Relaxed surfaces of Y3BiO6 (R-3)

Miller indices refer to the conventional cell with roughly a = 9.8 Å, c = 11.6 Å. A slab's termination, or an adsorbate's site, needn't be the most stable one. Unless it was free, the lattice is the bulk crystal's, which may come from another functional.

A (21-34) slab (16 Bi, 96 O and 48 Y atoms), relaxed in r2SCAN+rVV10 with the first 56 atoms held:
160
Lattice="6.758 0 0 0.2876 21.5049 0 0 0 31.4561" pbc="T T F"
O 2.33 0.429 12.643
Y 2.634 2.804 12.725
O 6.394 10.972 12.738
O 5.425 16.115 12.807
Y 6.147 8.7 12.932
O 0.411 2.372 13.09
Y 1.482 12.274 13.085
O 1.91 4.92 13.195
O 4.416 19.215 14.017
O 5.628 0.259 14.121
Y 4.845 11.862 14.126
Y 6.937 15.436 14.28
O 0.902 8.02 14.405
O 6.691 13.163 14.474
Y 3.693 21.331 14.486
O 3.71 2.202 14.569
O 2.61 11.171 14.644
O 3.573 6.55 14.69
Bi 3.091 8.86 14.667
Bi 6.614 19.613 14.667
O 2.473 15.519 14.765
Y 2.778 17.894 14.848
O 6.25 4.557 14.86
O 5.281 9.701 14.929
Y 6.004 2.285 15.054
Y 1.338 5.859 15.208
O 0.555 17.462 15.213
O 2.054 20.011 15.317
O 4.273 12.8 16.139
Y 4.701 5.447 16.248
O 5.772 15.349 16.243
Y 6.794 9.021 16.402
O 0.758 1.605 16.527
O 6.547 6.749 16.596
Y 3.549 14.917 16.609
O 3.853 17.292 16.691
O 3.429 0.135 16.812
Bi 2.948 2.446 16.789
O 2.466 4.756 16.766
Bi 6.47 13.198 16.789
O 2.33 9.105 16.887
Y 2.634 11.48 16.97
O 6.394 19.648 16.982
O 5.138 3.286 17.051
Y 6.147 17.376 17.176
O 0.411 11.048 17.335
Y 1.482 20.949 17.33
O 1.91 13.596 17.439
O 4.129 6.386 18.261
O 5.628 8.934 18.366
Y 4.845 20.537 18.371
Y 6.65 2.606 18.524
O 0.902 16.696 18.649
O 6.403 0.334 18.718
Y 3.405 8.502 18.731
O 3.71 10.877 18.813
O 6.206 11.406 7.69
O 4.565 16.939 7.907
Y 4.799 9.745 7.988
Bi 6.743 17.372 8.075
O 1.217 5.855 8.208
O 6.149 19.424 8.23
Bi 3.197 6.521 8.296
Y 0.586 13.062 8.345
O 4.15 21.285 8.331
O 6.503 2.248 8.445
O 2.825 8.927 8.435
Y 3.974 19.083 8.425
O 2.73 13.378 8.52
O 3.538 4.34 8.581
Y 2.979 15.656 8.692
Y 6.043 0.135 8.785
O 0.659 15.216 8.819
Y 1.374 3.672 8.88
O 5.614 8.051 8.851
O 2.126 17.771 8.932
Y 4.846 3.213 9.825
Y 0.205 6.861 9.95
O 4.461 10.609 9.999
O 6.627 4.551 10.188
O 6.112 13.044 10.195
O 1.17 20.912 10.199
Y 3.796 12.684 10.321
O 6.431 17.413 10.315
Bi 3.022 0.257 10.402
O 2.523 2.469 10.422
O 2.679 6.826 10.396
O 4.064 15.038 10.413
Bi 6.702 10.773 10.461
Y 2.862 9.18 10.615
O 3.75 19.327 10.557
O 5.278 1.047 10.69
Y 6.307 15.195 10.83
Y 1.532 18.723 10.9
O 2.014 11.426 11.031
O 0.725 8.762 11.166
O 4.284 4.103 11.894
O 5.796 6.671 12.007
Y 4.941 18.263 12.015
Y 0.036 0.368 12.17
O 1.075 14.511 12.315
O 6.772 19.535 12.331
Y 3.585 6.219 12.359
Bi 6.474 4.54 12.522
O 3.883 8.582 12.487
O 2.677 17.559 12.521
O 3.688 12.957 12.614
Bi 3.213 15.282 12.614
Bi 3.113 17.529 18.842
O 2.638 19.854 18.843
Bi 6.323 6.766 18.934
O 3.649 15.252 18.935
O 2.156 2.724 18.97
Y 2.454 5.087 19.097
O 6.313 13.276 19.125
O 5.251 18.3 19.141
Y 6.003 10.939 19.286
O 0.243 4.635 19.449
Y 1.386 14.548 19.441
O 1.756 7.204 19.562
O 5.314 2.544 20.29
O 4.312 21.385 20.425
Y 4.795 14.088 20.556
Y 6.777 17.616 20.626
Y 3.177 2.126 20.841
O 0.761 10.259 20.766
O 2.576 13.484 20.899
Bi 6.095 0.534 20.995
O 3.516 8.838 21.035
O 2.263 17.773 21.043
O 3.36 4.48 21.06
Bi 3.017 11.05 21.054
O 6.653 15.398 21.141
Y 2.531 20.127 21.135
O 6.17 6.755 21.268
O 5.157 11.899 21.257
O 6.972 19.767 21.261
O 1.578 0.697 21.457
Y 5.834 4.446 21.506
Y 1.193 8.093 21.631
O 4.201 15.04 22.524
O 0.425 3.255 22.605
Y 4.665 7.635 22.576
O 5.668 17.595 22.637
Y 6.754 11.171 22.671
Y 3.348 17.156 22.764
O 2.501 6.967 22.875
O 3.597 19.433 22.936
O 3.214 2.38 23.021
O 6.294 9.059 23.011
Y 2.353 13.728 23.031
O 2.177 11.526 23.125
Y 5.741 19.749 23.111
Bi 2.842 4.785 23.16
O 4.822 5.451 23.248
O 6.935 13.387 23.226
Bi 6.342 15.439 23.381
Y 1.241 1.561 23.468
O 1.762 15.872 23.549
O 6.879 21.405 23.766

A (10-10) slab (12 Bi, 72 O and 36 Y atoms), relaxed in r2SCAN+rVV10 with the first 46 atoms held:
120
Lattice="9.6585 0 0 0 11.4535 0 0 0 32.1208" pbc="T T F"
O 3.634 4.6 12.972
O 5.472 1.579 13.084
O 1.049 9.215 13.226
O 3.78 9.874 13.318
O 9.015 6.057 13.461
O 1.195 3.036 13.573
O 8.788 0.782 13.761
Y 1.464 5.228 13.771
Y 8.752 10.043 14.092
Y 7.2 2.407 14.345
O 6.521 9.874 14.432
O 6.895 4.6 14.479
Bi 4.829 0 14.666
Bi 4.829 5.727 14.666
O 3.137 1.579 14.901
O 2.764 6.854 14.854
Y 2.458 9.046 14.988
Y 0.907 1.41 15.24
Y 8.194 6.225 15.562
O 0.87 10.671 15.572
O 8.463 8.418 15.76
O 0.643 5.397 15.872
O 5.878 1.579 16.014
O 8.61 2.239 16.106
O 4.186 9.874 16.249
O 6.024 6.854 16.361
O 3.959 4.6 16.549
Y 6.293 9.046 16.559
Y 3.922 2.407 16.881
Y 2.371 6.225 17.133
O 1.692 2.239 17.22
O 2.065 8.418 17.267
Bi 0 3.818 17.454
Bi 0 9.545 17.454
O 7.593 10.671 17.642
O 7.966 5.397 17.689
Y 7.287 1.41 17.776
Y 5.736 5.228 18.028
O 5.699 3.036 18.36
Y 3.365 10.043 18.35
O 3.634 0.782 18.548
O 5.472 9.215 18.66
O 1.049 5.397 18.803
O 3.78 6.057 18.895
O 9.015 2.239 19.037
O 1.195 10.671 19.149
O 0.66 0.692 8.188
O 9.034 4.71 8.192
O 8.47 9.231 8.23
Y 0.905 9.651 8.445
Y 8.865 2.461 8.591
Y 8.257 6.976 8.699
Bi 4.994 3.937 8.88
O 0.713 7.379 8.858
O 6.721 2.561 8.962
Bi 4.854 9.288 9.246
O 2.894 10.533 9.335
O 3.218 5.219 9.41
Y 2.309 1.242 9.501
Y 1.041 5.228 9.586
O 6.594 8.141 9.943
O 0.857 2.964 9.976
O 4.169 2.384 10.118
Y 7.955 10.113 10.168
O 8.225 0.851 10.363
O 0.471 9.863 10.492
O 5.709 4.829 10.607
O 8.633 5.992 10.623
O 5.717 10.721 10.613
Y 6.219 1.588 10.881
O 3.924 8.399 10.918
Y 3.936 6.105 11.271
Y 2.399 10.071 11.602
O 2.292 0.818 11.678
O 1.706 6.103 11.696
Bi 0.04 7.597 11.826
Bi 9.566 1.837 11.903
O 7.705 3.006 12.151
Y 7.277 5.196 12.152
O 7.923 9.248 12.21
Y 5.756 8.941 12.427
O 5.685 6.788 12.74
Y 3.34 2.43 12.822
Y 1.49 1.388 19.298
O 8.803 8.483 19.381
Y 8.732 6.33 19.694
O 6.564 6.023 19.91
O 6.783 0.812 19.97
Y 7.211 10.076 19.969
Bi 4.922 1.981 20.218
Bi 4.789 7.675 20.294
O 2.538 3 20.443
O 3.123 9.169 20.425
Y 2.43 5.2 20.519
Y 0.894 9.167 20.85
Y 8.269 2.23 21.24
O 0.905 6.872 21.203
O 8.771 4.55 21.507
O 5.855 9.28 21.498
O 8.779 10.442 21.514
O 4.358 5.408 21.629
O 6.262 2.967 21.758
O 0.661 1.434 22.003
Y 6.532 5.158 21.953
O 3.973 0.854 22.145
O 7.894 7.13 22.178
Y 3.788 10.044 22.535
Y 2.52 2.576 22.62
O 1.612 10.053 22.711
O 1.935 4.738 22.785
Bi 9.634 5.984 22.875
O 7.767 1.257 23.159
Bi 9.494 11.334 23.241
O 4.116 7.892 23.263
Y 6.231 8.295 23.422
Y 5.623 1.357 23.53
Y 3.924 5.62 23.676
O 4.169 3.126 23.933
O 6.017 6.04 23.891
O 5.453 10.562 23.929

A (12-32) slab (12 Bi, 72 O and 36 Y atoms), relaxed in r2SCAN+rVV10:
120
Lattice="9.4551 0 0 -0.2055 11.7862 0 0 0 31.5206" pbc="T T F"
Y 0.75 6.503 7.96
O 0.348 4.498 8.07
Y 7.774 0.426 8.453
O 8.819 10.356 8.478
O 6.061 1.682 8.628
O 2.53 1.024 8.696
Bi 4.202 11.747 8.689
Bi 4.578 5.902 8.902
Y 1.567 2.964 9.038
O 8.466 6.924 8.998
O 5.237 7.954 9.152
Y 7.23 8.804 9.182
O 6.225 4.65 9.334
O 2.936 10.1 9.325
O 2.2 6.755 9.371
O 9.334 1.393 9.494
O 6.313 10.796 9.461
O 3.426 3.915 9.655
Y 1.082 11.181 9.708
Y 8.192 4.855 10.079
Y 5.333 2.841 10.348
Y 3.18 8.359 10.605
O 4.652 0.535 10.811
O 0.752 3.993 10.845
O 4.428 6.229 11.052
O 1.069 9.53 11.268
O 7.331 8.835 11.352
O 7.282 3.181 11.531
Bi -0.04 7.698 11.549
Y 2.629 4.937 11.594
Y 6.035 10.779 11.636
O 1.545 0.41 11.784
Bi 9.183 1.926 11.781
O 7.754 5.917 11.985
O 4.629 9.089 12.085
O 4.006 3.044 12.239
O 1.998 7.013 12.274
O 8.098 0.041 12.358
Y 5.981 7.231 12.404
Y 3.44 0.89 12.763
Y 0.366 10.613 13.154
Y 7.538 4.331 13.59
O -0.145 8.344 13.613
O 5.168 11.674 13.583
O 2.134 4.698 13.841
O 8.865 2.393 14.048
O 5.763 5.636 14.006
Bi 4.246 3.798 14.349
Bi 4.163 9.601 14.343
O 2.22 11.052 14.276
Y 7.249 0.801 14.439
Y 1.37 6.732 14.376
O 6.069 8.323 14.523
O 2.888 1.993 14.707
O 6.27 2.813 14.814
O 8.421 10.813 14.892
O 9.089 5.177 14.957
Y 1.043 3.267 15.249
O 3.207 7.619 15.244
Y 7.985 8.724 15.547
Y 5.17 6.675 15.973
Y 2.863 0.347 16.272
O 0.492 7.78 16.277
O 4.734 4.586 16.628
O 4.066 10.222 16.563
O 7.09 0.8 16.707
O 1.018 1.621 16.813
O 7.086 7.076 16.998
Y 6.111 2.812 17.081
Y 2.33 8.667 17.145
O 1.479 4.348 17.244
Bi 8.992 5.799 17.177
Bi 8.908 11.602 17.171
O 4.495 1.22 17.472
O 7.392 9.764 17.515
O 1.566 10.702 17.68
O 7.987 3.726 17.937
O 3.845 7.056 17.907
Y 5.617 11.068 17.93
Y 3.334 4.787 18.366
Y 0.465 2.723 18.758
Y 7.174 8.169 19.116
O 5.262 3.572 19.163
O 1.702 8.386 19.247
O 9.355 0.57 19.282
O 8.526 6.311 19.435
O 5.401 9.482 19.536
Bi 4.177 1.687 19.739
O 2.361 3.204 19.737
Y 7.12 4.62 19.885
Y 1.071 10.463 19.927
O 6.079 0.432 19.99
Bi 3.74 7.702 19.972
O 5.824 6.564 20.168
O 2.63 5.869 20.252
O 8.727 9.17 20.469
O 8.709 3.079 20.709
O 2.948 11.406 20.676
Y 0.52 7.041 20.916
Y 8.027 0.772 21.173
Y 4.963 10.544 21.442
Y 2.618 4.219 21.812
O 0.274 11.484 21.866
O 4.027 2.221 22.026
O 6.842 4.603 22.06
O 1.5 8.645 22.15
O 0.764 5.3 22.196
O 6.93 10.749 22.186
Y 5.925 6.596 22.339
O 7.918 7.446 22.368
Y 2.338 0.649 22.482
O 4.689 8.476 22.522
Bi 8.577 9.498 22.619
O 1.375 2.59 22.824
Bi 8.953 3.652 22.832
O 7.299 1.932 22.892
O 4.336 5.044 23.042
Y 5.586 3.187 23.068
O 3.352 10.901 23.451
Y 2.95 8.896 23.56

A (11-23) slab (8 Bi, 48 O and 24 Y atoms), relaxed in r2SCAN+rVV10 with the first 30 atoms held:
80
Lattice="6.758 0 0 0.1438 15.2388 0 0 0 27.0782" pbc="T T F"
O 5.916 14.362 11.445
O 3.853 1.11 11.618
O 6.394 3.483 11.578
Y 1.482 4.82 11.741
O 4.416 11.824 11.697
Y 3.693 13.985 11.867
Y 6.147 1.26 12.087
Bi 6.614 12.308 12.285
Y 0.179 8.118 12.483
Y 2.778 10.632 12.703
Y 4.845 4.557 12.829
O 2.054 12.793 12.873
O 6.691 5.895 12.992
O 2.473 8.268 12.952
O 0.555 10.255 13.125
O 2.61 3.945 13.438
O 0.902 0.792 13.64
Bi 3.091 1.661 13.783
O 5.281 2.529 13.925
O 3.717 14.615 14.127
O 5.772 8.306 14.44
O 3.853 10.292 14.613
O 6.394 12.665 14.573
O 4.273 5.767 14.692
Y 1.482 14.003 14.736
Y 3.549 7.928 14.862
Y 6.147 10.442 15.082
Bi 6.47 6.252 15.28
Y 0.036 2.061 15.478
Y 2.634 4.575 15.698
O 1.147 13.052 7.874
Bi 3.267 13.706 7.895
O 3.66 11.72 8.414
O 6.608 9.536 8.555
O 4.076 7.043 8.779
Y 1.433 11.035 8.795
O 4.857 15.032 8.773
O 4.615 2.79 9.106
Bi 6.776 3.095 9.052
O 6.125 5.183 9.073
Y 3.932 4.864 9.224
Y 6.228 7.45 9.186
Y 6.833 14.302 9.397
Y 3.075 1.368 9.699
Y 4.952 10.632 9.793
O 2.087 3.647 9.872
O 2.539 14.315 9.903
O 6.71 11.987 10.037
O 0.612 1.161 10.121
O 2.674 10.027 10.448
O 1.052 6.943 10.711
Bi 3.169 7.795 10.733
O 5.431 8.627 10.949
O 3.666 5.482 11.294
O 2.288 2.225 15.893
Y 4.9 13.717 15.857
O 1.875 6.699 15.954
O 0.322 4.178 16.125
O 2.684 13.182 16.337
O 6.774 15.117 16.273
O 0.86 9.902 16.675
Bi 3.106 10.813 16.742
O 5.252 11.653 16.906
O 3.69 8.638 17.005
O 5.645 2.18 17.472
O 3.687 4.064 17.558
Y 3.353 1.757 17.662
O 4.345 14.897 17.718
Y 5.749 4.312 17.859
O 6.173 6.45 18.01
Y 1.307 7.903 17.967
Y 0.139 11.147 18.39
Y 2.525 13.675 18.431
Bi 6.348 0.173 18.486
O 1.77 0.645 18.634
O 0.347 13.385 18.636
Y 4.68 7.914 18.756
O 2.338 11.522 18.784
O 6.421 9.172 19.11
O 2.736 7.407 19.364

A (22-43) slab (12 Bi, 72 O and 36 Y atoms), relaxed in r2SCAN+rVV10 with the first 46 atoms held:
120
Lattice="9.4551 0 0 4.522 15.9851 0 0 0 28.0852" pbc="T T F"
O 5.234 9.225 11.731
Y 1.066 0.666 11.836
O 9.142 2.625 11.832
O 6.123 5.755 12.006
Bi 4.214 7.136 12.139
O 11.759 8.517 12.272
O 8.741 11.648 12.446
Y 7.361 13.607 12.443
O 3.193 5.048 12.547
Y 7.084 10.003 12.676
O 8.497 8.213 12.926
O 11.496 13.957 12.859
Y 8.01 5.991 13.147
O 5.524 14.787 13.117
Y 5.145 3.905 13.172
O 12.153 11.093 13.202
Bi 4.111 12.94 13.16
O 4.658 1.683 13.393
O 6.181 11.923 13.46
Y 10.593 15.878 13.643
O 9.962 4.848 13.772
Y 10.316 12.274 13.877
O 8.936 14.233 13.873
O 1.396 1.379 14.047
Bi 8.941 2.759 14.18
O 7.032 4.14 14.313
O 4.013 7.271 14.487
Y 2.633 9.23 14.483
O 7.921 0.671 14.588
Y 2.357 5.626 14.717
O 6.768 9.581 14.9
O 3.769 3.836 14.967
Y 3.283 1.614 15.188
O 7.425 6.716 15.243
Bi 8.838 8.563 15.2
O 10.252 10.411 15.158
Y 4.939 15.513 15.213
O 4.453 13.291 15.434
O 10.909 7.546 15.501
Y 5.865 11.501 15.684
O 5.234 0.471 15.813
Y 5.588 7.897 15.917
O 4.208 9.856 15.914
O 10.645 12.987 16.088
Bi 8.736 14.368 16.221
O 6.826 15.748 16.354
Bi 13.91 15.834 7.972
O 1.16 1.573 8.096
O 6.048 14.448 8.136
O 4.166 4.505 8.444
Y 2.84 6.226 8.664
O 12.79 13.943 8.683
Y 2.748 2.701 8.789
O 4.093 0.895 8.915
Bi 8.953 5.752 8.953
O 7.099 6.848 9.141
O 10.591 7.452 9.183
O 4.741 10.433 9.216
Y 5.011 12.632 9.176
Y 7.89 14.818 9.232
O 7.689 3.971 9.318
O 1.638 4.622 9.456
Y 6.024 8.733 9.686
Y 5.835 5.06 9.786
O 4.403 7.071 9.827
O 8.982 0.224 10.126
Bi 8.956 11.586 10.145
O 9.689 13.769 10.099
Y 7.667 2.111 10.423
O 6.925 12.842 10.353
O 10.689 10.354 10.45
O 7.875 9.546 10.571
Y 11.762 14.376 10.551
O 3.74 12.562 10.947
O 2.394 2.361 11.009
Y 9.86 8.35 11.025
Bi 4.437 1.256 11.128
O 5.672 3.143 11.072
O 9.222 5.955 11.146
Y 3.269 10.375 11.078
O 7.299 15.472 11.186
O 6.602 0.398 11.492
Y 1.323 4.266 11.59
O 8.713 2.886 16.491
Y 7.428 4.897 16.56
O 7.701 12.291 16.633
Y 7.118 1.24 16.738
O 1.981 5.096 16.826
Bi 4.09 4.305 17.176
O 5.693 6.079 17.243
O 13.156 15.565 17.246
O 2.842 2.399 17.345
Y 9.671 11.099 17.292
Y 12.539 13.172 17.282
O 6.075 3.131 17.434
Y 10.664 7.023 17.65
O 9.326 8.831 17.735
O 5.031 11.93 17.824
Y 10.235 3.46 17.855
O 5.985 8.832 17.868
O 11.676 11.201 17.933
O 9.064 5.373 17.985
Bi 3.94 9.941 18.183
O 3.159 7.648 18.425
Y 2.523 0.454 18.532
O 8.492 14.457 18.565
Y 6.877 12.807 18.655
O 6.771 0.916 18.975
O 0.68 1.594 19.008
Y 5.084 6.757 19.249
Y 7.645 9.024 19.171
O 8.15 11.152 19.171
O 11.789 14.07 19.17
O 5.802 14.68 19.223
Bi 13.418 15.763 19.419
Y 5.478 2.653 19.506
O 4.65 4.613 19.62
Y 10.086 15.22 19.687
O 4.196 1.009 19.911
O 6.603 7.651 20.359

A (3-1-21) slab (8 Bi, 48 O and 24 Y atoms), relaxed in r2SCAN+rVV10 with the first 31 atoms held:
80
Lattice="6.758 0 0 0.4313 14.9761 0 0 0 27.2399" pbc="T T F"
O 4.704 9.324 11.616
O 5.856 14.025 11.613
Y 1.626 2.171 12.135
O 4.141 6.073 12.14
Y 0.611 12.502 12.171
O 3.861 3.025 12.259
Bi 6.902 9.145 12.356
O 2.754 0.288 12.453
Y 6.435 5.788 12.542
Y 4.989 1.143 12.577
O 2.905 12.217 12.572
O 1.189 4.265 13.099
O 2.342 8.965 13.097
Y 3.98 10.485 13.446
O 6.203 11.049 13.495
O 0.077 1.815 13.745
Bi 3.379 4.672 13.88
O 6.682 7.529 14.015
O 0.986 13.271 14.265
Y 3.209 13.834 14.314
O 4.416 0.379 14.663
O 5.569 5.079 14.66
Y 0.323 3.556 15.218
Y 1.769 8.201 15.182
O 4.285 12.103 15.188
O 4.004 9.055 15.306
Bi 6.614 0.199 15.404
O 2.897 6.318 15.501
O 2.617 3.271 15.62
Y 5.132 7.173 15.625
Y 6.579 11.818 15.589
O 0.66 4.877 7.846
Bi 3.67 7.485 7.943
O 6.881 10.588 8.046
O 0.983 1.007 8.249
Y 2.995 1.727 8.501
O 4.45 3.376 8.569
Bi 6.697 3.206 8.907
O 5.483 7.778 8.865
O 3.026 9.074 9.141
Y 1.803 11.116 9.118
O 4.247 0.163 9.183
Y 0.436 6.405 9.248
Y 5.371 10.14 9.427
O 4.001 11.79 9.41
O 2.88 6.305 9.466
Y 6.855 14.885 9.603
O 2.153 2.98 10.096
O 1.423 13.167 10.074
Y 3.843 4.413 10.377
O 6.109 4.917 10.452
Bi 3.715 13.57 10.657
O 0.45 10.686 10.771
O 6.557 1.538 11.026
O 0.942 7.161 11.291
Y 3.134 7.821 11.293
O 2.035 0.158 16.112
O 1.058 10.098 16.105
Y 3.707 1.642 16.396
O 5.932 2.106 16.433
O 0.291 7.473 16.997
Bi 3.563 11.002 17.133
O 0.395 13.351 17.205
Y 2.877 4.911 17.387
O 0.626 4.202 17.556
O 4.556 6.445 17.685
O 5.641 11.059 17.693
O 4.128 3.306 18.131
Y 0.369 9.458 18.116
Y 2.19 14.419 18.149
O 3.846 0.393 18.213
Y 6.074 2.566 18.464
O 3.527 12.753 18.528
Y 5.565 13.772 18.592
Bi 6.702 6.194 18.705
O 2.515 9.449 18.662
O 6.739 0.468 19.067
O 2.12 6.303 19.052
Y 3.701 7.785 19.158
O 5.861 8.217 19.473

A (01-15) slab (10 Bi, 60 O and 30 Y atoms), relaxed in r2SCAN+rVV10 with the first 37 atoms held:
100
Lattice="9.6585 0 0 4.8292 14.4541 0 0 0 27.2063" pbc="T T F"
Y 8.752 10.912 11.801
O 6.521 11.284 11.874
O 3.959 1.945 11.983
O 6.024 7.556 12.069
Y 6.293 13.554 12.111
O 3.78 10.21 12.168
Bi 9.658 3.025 12.498
O 2.764 6.102 12.467
Y 12.029 8.466 12.471
Y 12.117 12.039 12.526
O 11.724 14.403 12.53
O 10.707 10.295 12.829
Y 8.194 6.951 12.886
O 8.463 12.949 12.928
O 5.699 4.105 13.014
O 7.966 9.221 13.123
Y 5.736 9.593 13.196
O 9.015 4.969 13.604
Bi 4.829 6.219 13.603
O 10.302 7.469 13.603
Y 3.922 2.844 14.01
O 1.692 3.216 14.083
O 3.959 8.332 14.193
Y 11.123 5.486 14.321
O 6.024 13.942 14.278
O 8.61 2.142 14.378
Y 7.2 0.398 14.68
Y 7.287 3.972 14.735
O 6.895 6.335 14.739
Bi 9.658 9.412 14.708
O 12.422 12.489 14.676
O 5.878 2.228 15.038
O 3.634 4.882 15.138
Y 8.194 13.338 15.095
O 5.699 10.492 15.223
O 3.137 1.153 15.332
Y 0.907 1.526 15.405
O 11.018 9.207 7.845
O 10.405 5.858 8.791
Y 3.27 8.616 8.814
Bi 9.654 7.916 9.026
Y 10.661 11.103 8.971
O 4.082 6.71 9.355
O 5.366 9.121 9.429
O 12.703 10.778 9.357
O 6.606 4.947 9.596
Y 8.75 4.721 9.782
O 3.703 3.691 9.878
O 9.089 10.022 9.87
O 6.11 1.134 9.972
Y 6.112 7.07 9.984
Bi 5.023 11.17 10.123
Y 2.493 5.502 10.215
O 7.58 14.284 10.35
Y 2.427 2.042 10.425
O 11.394 8.01 10.358
O 10.682 3.819 10.629
Y 5.691 3.275 10.756
O 8.428 6.658 10.752
O 10.522 12.217 10.833
Y 8.054 0.612 10.86
O 7.976 2.879 10.94
O 13.82 12.994 11.315
Bi 9.604 14.33 11.303
O 0.57 1.07 11.469
Bi 4.834 12.623 15.783
O 9.067 11.382 15.89
O 10.363 13.856 15.978
Y 3.927 9.323 16.214
O 11.36 9.531 16.314
O 8.79 0.238 16.424
O 11.163 6.215 16.393
Y 11.238 11.853 16.405
O 8.569 8.576 16.674
O 7.162 4.539 16.848
Y 7.193 6.817 16.882
O 6.84 12.84 16.863
Bi 4.882 1.297 17.06
Y 7.332 10.5 17.073
O 13.219 11.294 17.205
Y 3.412 5.277 17.348
O 0.956 2.204 17.437
O 5.794 8.65 17.48
Y 10.514 7.826 17.562
Bi 9.674 4.501 17.673
O 3.195 7.684 18.014
O 4.243 3.382 18.221
O 8.931 6.441 18.284
Y 8.826 1.222 18.417
O 6.664 1.635 18.377
O 5.469 6.037 18.452
Y 6.451 3.771 18.668
O 3.569 0.506 18.782
O 1.852 4.546 18.767
O 7.468 11.228 19.018
Y 7.045 13.324 18.956
Y 2.316 2.289 19.055
O 8.608 3.382 19.15
Bi 4.886 7.889 19.183
O 0.853 0.508 19.603

A (02-21) slab (6 Bi, 36 O and 18 Y atoms), relaxed in r2SCAN+rVV10 with the first 26 atoms held:
60
Lattice="9.4551 0 0 -4.522 8.3036 0 0 0 27.585" pbc="T T F"
Y 5.556 1.262 11.579
Y 1.754 2.872 11.65
O 2.07 5.135 11.657
O -0.342 7.788 11.84
O 7.443 0.183 12.019
Y 6.205 4.79 12.078
O 0.918 0.845 12.616
O 3.604 2.086 12.587
Bi 0 5.617 12.601
Y 3.25 6.444 13.125
O 6.534 2.747 13.184
O 0.342 3.446 13.363
O -2.07 6.099 13.546
Y 2.768 0.059 13.553
Y 8.421 1.669 13.624
O 4.825 5.153 14.003
O 1.413 5.998 14.409
Bi 4.625 2.87 14.566
O 3.314 8.045 14.722
O 4.425 0.586 15.128
Y 0.828 4.07 15.507
Y -2.973 5.68 15.578
O -2.657 7.944 15.585
O -0.548 2.293 15.768
O 2.715 2.992 15.947
Y 1.477 7.599 16.006
O 6.98 2.12 7.891
Y -3.468 6.545 7.922
Y 6.651 0.008 8.081
O -1.614 5.562 8.139
O 4.81 4.866 8.287
Bi 4.654 2.725 8.578
O 4.004 7.496 8.572
O 1.34 6.405 8.808
Y -1.53 3.586 9.202
O -2.657 7.888 9.371
O 5.094 0.622 9.481
Y 3.124 5.48 9.706
Y -0.661 6.98 9.674
O 3.018 3.268 9.837
O -0.012 2.434 10.31
O 5.959 3.17 10.343
Bi 0.02 0.178 10.571
O -1.414 5.15 10.877
O 4.662 6.134 11.307
Bi 9.178 0.004 16.641
O 5.685 3.641 16.635
O -1.094 4.951 16.685
Y 3.045 0.865 16.982
O 4.779 6.183 16.984
O 1.651 5.433 17.288
O 7.108 0.629 17.419
Y 7.54 2.736 17.37
Y 3.684 4.374 17.43
O -0.151 7.624 17.636
O 1.383 0.562 18.413
Bi -0.12 5.691 18.413
O 3.113 2.864 18.861
O -0.368 3.24 18.901
Y 1.303 2.193 19.577

A (10-11) slab (4 Bi, 24 O and 12 Y atoms), relaxed in r2SCAN+rVV10 with the first 15 atoms held:
40
Lattice="6.758 0 0 -0.1438 6.7565 0 0 0 28.3592" pbc="T T F"
Bi 3.091 3.158 11.77
Y 0.036 4.847 12.199
O 2.33 5.332 12.283
O 0.902 2.63 12.474
O 5.628 6.668 12.938
Y 3.549 0.111 13.467
O 3.573 2.406 13.954
O 6.547 4.269 14.405
Y 1.338 2.663 14.779
O 1.91 0.452 14.99
Bi 6.327 6.463 15.147
O 4.129 5.717 15.304
Y 4.701 3.506 15.515
O 6.25 1.9 15.889
O 2.466 3.763 16.34
O -0.043 4.405 7.775
O 2.149 0.835 8.34
Y 1.384 2.837 8.266
Bi 6.534 6.596 8.251
Y 4.987 3.799 9.03
O 4.691 5.946 9.101
O 6.364 2.016 9.185
O 2.783 3.981 9.337
Y 2.726 6.322 9.999
O 0.407 6.304 10.309
O 5.318 3.615 11.152
O 3.834 1.055 11.282
Y 6.138 1.401 11.373
Y 2.511 5.979 16.855
O 0.273 6.274 17.269
O 5.172 3.601 17.722
O 3.775 0.762 17.988
Y 6.017 1.387 18.121
Bi 2.842 2.938 18.821
Y -0.089 4.77 18.835
O 0.705 2.652 19.073
O 2.174 5.239 19.075
O 5.59 6.414 19.721
Y 3.532 6.7 20.054
O 3.399 1.926 20.6

A (0001) slab (6 Bi, 36 O and 18 Y atoms), relaxed in r2SCAN+rVV10 with the first 20 atoms held:
60
Lattice="9.6585 0 0 4.8292 8.3645 0 0 0 25.9714" pbc="T T F"
O 10.529 3.694 11.468
O 7.593 5.764 11.468
O 10.854 7.271 11.468
Y 8.752 2.214 12.096
Y 13.024 6.472 12.096
Y 7.2 8.043 12.096
O 3.78 1.44 12.265
O 6.521 2.554 12.265
O 4.186 4.371 12.265
Bi 9.658 5.576 12.595
O 7.966 0.234 12.924
O 1.049 1.348 12.924
O 5.472 6.782 12.924
Y 5.736 0.574 13.093
Y 2.458 3.11 13.093
Y 6.293 4.681 13.093
O 8.463 3.882 13.721
O 11.724 5.389 13.721
O 8.788 7.459 13.721
Bi 0 0 14.504
O 7.716 0.236 7.887
O 1.176 1.565 7.887
O 5.596 6.564 7.887
O 8.57 4.144 8.34
O 11.443 5.35 8.34
O 8.962 7.235 8.34
Y 3.238 0.836 8.408
Y 7.315 2.386 8.408
Y 3.934 5.142 8.408
Bi 0 0 8.852
O 5.421 1.225 9.079
O 3.18 3.058 9.079
Y 10.534 3.491 9.082
O 5.887 4.082 9.079
Y 7.415 5.861 9.082
Y 11.026 7.377 9.082
O 8.71 1.972 10.003
O 13.254 6.557 10.003
O 7.012 8.2 10.003
Bi 4.829 2.788 10.555
O 5.846 0.495 15.302
O 2.335 3.054 15.302
O 6.306 4.815 15.302
Y 8.226 3.701 15.898
Y 11.999 5.274 15.898
Y 8.75 7.754 15.898
Bi 4.829 2.788 16.005
O 9.073 1.632 16.248
O 13.367 7.042 16.248
O 6.535 8.055 16.248
Y 7.234 0.44 16.851
Y 1.593 1.879 16.851
Y 5.66 6.045 16.851
O 3.736 1.299 17.112
O 6.665 2.586 17.112
O 4.086 4.479 17.112
O 10.299 4.078 17.187
O 8.041 5.771 17.187
O 10.636 6.88 17.187
Bi 9.658 5.576 18.474
